Relaxed surfaces of BiInTeO6 (P312)

Miller indices refer to the conventional cell with roughly a = 5.3 Å, c = 4.8 Å. A slab's termination, or an adsorbate's site, needn't be the most stable one. Unless it was free, the lattice is the bulk crystal's, which may come from another functional.

A (0001) slab (6 Bi, 6 In, 36 O and 6 Te atoms), relaxed in r2SCAN+rVV10:
54
Lattice="5.4005 0 0 0 9.3539 0 0 0 29.0851" pbc="T T F"
Bi 5.372 9.245 7.61
O 3.609 2.682 8.41
O 1.082 1.467 8.514
O 3.924 6.582 8.534
O 3.51 0.038 8.588
O 0.72 4.916 8.576
O 0.923 7.732 8.678
In 5.384 3.183 9.462
Te 2.763 1.571 9.653
Te 5.374 6.225 9.674
In 2.749 7.734 9.815
O 1.816 2.923 10.606
O 2.03 0.168 10.733
O 4.361 1.661 10.717
O 4.555 4.804 10.721
O 1.575 6.287 10.802
O 4.607 7.6 10.865
Bi 5.391 0.045 12.139
Bi 2.706 4.636 12.07
O 3.469 0.119 13.441
O 1.165 1.661 13.443
O 3.633 2.876 13.438
O 0.714 4.842 13.465
O 3.734 6.266 13.461
O 0.787 7.63 13.481
Te 2.752 1.562 14.544
Te 5.349 6.239 14.541
In 2.652 7.796 14.53
In 0.048 3.119 14.555
O 1.986 0.165 15.62
O 4.366 1.589 15.624
O 1.913 2.953 15.605
O 4.632 4.796 15.644
O 1.535 6.338 15.642
O 4.468 7.553 15.647
Bi 2.71 4.722 16.946
Bi 5.395 9.313 17.015
O 3.493 2.923 18.221
O 1.126 1.61 18.283
O 3.546 0.127 18.364
O 0.671 4.845 18.352
O 3.74 6.338 18.368
O 0.884 7.6 18.479
In 5.352 3.057 19.27
Te 2.726 1.548 19.411
Te 5.338 6.248 19.432
In 2.717 7.86 19.624
O 1.777 3.055 20.407
O 1.98 0.239 20.509
O 4.591 4.715 20.497
O 4.176 1.905 20.551
O 1.618 6.144 20.571
O 4.491 7.359 20.675
Bi 2.728 4.568 21.476

A (0001) slab (3 Bi, 3 In, 18 O and 3 Te atoms), relaxed in r2SCAN+rVV10 with the first 9 atoms held:
27
Lattice="5.4005 0 0 -2.7002 4.6769 0 0 0 27.7345" pbc="T T F"
O 3.446 0.14 12.105
O 1.098 1.623 12.105
O 3.556 2.914 12.105
Te 2.7 1.559 13.192
In 0 3.118 13.192
O 1.955 0.14 14.279
O 4.302 1.623 14.279
O 1.844 2.914 14.279
Bi 0 0 15.629
O 3.484 0.169 7.445
O 1.104 1.576 7.445
O 3.513 2.933 7.445
In 0 3.118 8.235
Te 2.7 1.559 8.409
O 1.956 0.098 9.58
O 4.337 1.645 9.58
O 1.807 2.934 9.58
Bi 0 0 10.608
O 3.448 0.078 17.063
O 1.044 1.652 17.063
O 3.609 2.947 17.063
Te 2.7 1.559 18.065
In 0 3.118 18.241
O -0.876 1.578 19.457
O 1.772 3.129 19.457
O -0.895 4.647 19.457
Bi 0 0 20.464

A (2-1-12) slab (6 Bi, 6 In, 36 O and 6 Te atoms), relaxed in r2SCAN+rVV10:
54
Lattice="7.2754 0 0 0 9.3539 0 0 0 24.1211" pbc="T T F"
O 4.857 4.539 6.871
O 4.347 1.974 7.332
O 3.885 7.338 7.432
O 7.16 1.97 7.454
In 5.742 6.321 7.602
O 7.191 7.693 7.645
Te 5.776 3.128 7.733
Bi 1.965 4.711 7.819
O 7.112 4.639 8.028
O 2.29 9.136 8.946
Bi 7.223 9.18 9.06
In 3.601 1.49 9.216
O 2.104 6.311 9.2
Te 3.557 7.695 9.245
O 2.219 3.214 9.295
O 5.232 3.105 9.538
O 4.856 9.102 9.46
O 4.878 6.288 9.604
O 0.425 1.854 10.874
O 0.43 4.558 10.956
O 7.244 7.686 10.999
O 3.133 7.735 11.13
Te 1.729 3.173 11.245
O 3.132 1.834 11.29
Bi 5.287 4.743 11.253
In 1.616 6.279 11.315
O 2.989 4.603 11.568
O 5.548 9.28 12.553
In 6.922 1.602 12.806
O 5.406 6.511 12.831
Bi 3.251 0.066 12.868
Te 6.809 7.85 12.876
O 5.405 3.058 12.991
O 1.293 3.009 13.122
O 0.837 6.531 13.248
O 0.832 9.235 13.165
O 3.659 1.612 14.517
O 3.306 7.782 14.583
O 3.682 4.425 14.661
O 6.318 7.891 14.826
O 6.434 1.634 14.921
Te 4.98 3.018 14.876
In 4.937 6.167 14.905
Bi 1.314 4.503 15.061
O 6.248 4.459 15.175
O 1.425 9.316 16.093
Bi 6.573 0.034 16.302
Te 2.761 7.804 16.388
In 2.795 1.644 16.519
O 1.347 3.016 16.476
O 4.652 2.661 16.689
O 1.377 6.647 16.667
O 4.191 6.651 16.789
O 3.681 9.216 17.25

A (11-22) slab (6 Bi, 6 In, 36 O and 6 Te atoms), relaxed in r2SCAN+rVV10:
54
Lattice="7.2754 0 0 0 9.3539 0 0 0 26.1196" pbc="T T F"
O 0.21 0.141 7.377
O 2.245 1.676 8.334
O 2.441 7.702 8.401
O 5.856 1.805 8.607
In 0.421 7.807 8.61
Bi 3.726 9.258 8.609
Te 0.437 1.445 8.716
O 5.221 4.864 9.021
O 5.554 7.63 8.98
O 0.469 2.98 9.919
O 0.244 6.198 9.965
O 0.485 0.114 10.051
In 5.574 3.16 10.186
Te 5.576 6.203 10.272
Bi 1.976 4.709 10.442
O 3.679 6.299 10.704
O 3.496 2.943 10.803
O 3.454 0.11 10.863
O 5.864 4.789 11.587
O 5.745 7.539 11.724
O 5.519 1.626 11.813
Te 3.633 1.581 12.141
In 3.661 7.775 12.191
Bi 7.193 9.293 12.277
O 1.732 1.585 12.414
O 1.456 4.803 12.61
O 1.536 7.568 12.567
O 3.815 0.126 13.51
O 3.735 2.891 13.553
O 3.539 6.262 13.705
Bi 5.353 4.616 13.842
In 1.61 3.098 13.929
Te 1.638 6.258 13.978
O 7.027 6.303 14.307
O 6.802 2.862 14.396
O 6.682 0.112 14.533
O 1.817 4.787 15.257
O 1.775 7.62 15.317
O 1.592 1.622 15.416
Bi 3.295 0.032 15.678
Te 6.97 1.526 15.848
In 6.972 7.837 15.933
O 4.786 4.791 16.069
O 5.027 1.521 16.155
O 4.802 7.657 16.2
O 0.05 0.187 17.098
O 6.993 2.953 17.14
Te 4.834 6.122 17.404
In 4.85 3.13 17.51
Bi 1.545 4.581 17.511
O 6.69 6.482 17.513
O 2.83 3.025 17.719
O 3.026 6.353 17.786
O 5.061 4.818 18.742

A (10-11) slab (4 Bi, 4 In, 24 O and 4 Te atoms), relaxed in r2SCAN+rVV10 with the first 15 atoms held:
36
Lattice="5.4005 0 0 2.7002 6.7557 0 0 0 27.0217" pbc="T T F"
In 5.4 3.917 11.21
O 1.098 2.098 11.537
Bi 0 0 11.773
O 1.844 4.561 12.11
Te 2.7 2.838 12.335
O 3.446 1.071 12.607
O 4.302 3.667 13.042
O 3.556 6.51 13.98
O 1.955 2.64 14.112
In 2.7 0.68 14.585
O 6.499 5.616 14.912
Bi 5.4 3.518 15.148
O 4.544 1.323 15.485
Te 2.7 6.356 15.71
O 3.446 4.589 15.982
O 6.411 6.192 7.361
O 4.688 2.381 7.659
In 5.392 0.509 8.001
O 3.817 5.394 8.168
Bi 2.95 3.164 8.388
O 1.924 1.058 8.731
Te 5.449 6.053 8.964
O 6.136 4.315 9.318
O 4.316 0.149 9.85
O 3.56 2.983 10.601
O 4.605 5.89 10.764
O 1.665 0.405 16.509
O 6.388 3.2 17.269
O 7.345 6.178 17.491
In 2.758 4.25 18.025
O 3.814 2.361 18.406
Bi 2.621 0.275 18.457
Te 5.559 3.03 18.947
O 4.615 4.792 18.866
O 0.785 1.321 19.387
O 6.958 3.963 19.777
